Relaxed structures from a DFT study of gaseous AsH(vinyl); name: hydrido(vinyl)arsenic

They can include metastable forms and fragments. An ion may have rearranged or come apart. Learned potentials proposed many of the starting structures.

The neutral form of AsH(vinyl) (1 As, 2 C and 4 H atoms, doublet), relaxed in ωB97X-D3(BJ):
7
pbc="F F F"
As -0.118 -0.513 1.738
H -1.454 -1.235 1.825
C 0.712 0.568 -0.747
C -0.256 -0.109 -0.117
H 0.648 0.808 -1.804
H 1.601 0.908 -0.222
H -1.133 -0.428 -0.672

The cation of AsH(vinyl) (1 As, 2 C and 4 H atoms, charge +1, singlet), relaxed in ωB97X-D3(BJ):
7
pbc="F F F"
As -0.499 -0.765 1.461
H -1.822 -1.465 1.195
C 0.868 0.645 -0.409
C -0.268 -0.08 -0.235
H 1.115 1.097 -1.367
H 1.577 0.803 0.401
H -0.971 -0.235 -1.045

The anion of AsH(vinyl) (1 As, 2 C and 4 H atoms, charge -1, singlet), relaxed in ωB97X-D3(BJ):
7
pbc="F F F"
As -1.32 0.759 1.301
H -0.219 0.203 2.215
C 0.694 -0.395 -0.587
C -0.467 0.238 -0.332
H 1.352 -0.717 0.216
H 1.018 -0.609 -1.605
H -1.058 0.521 -1.208
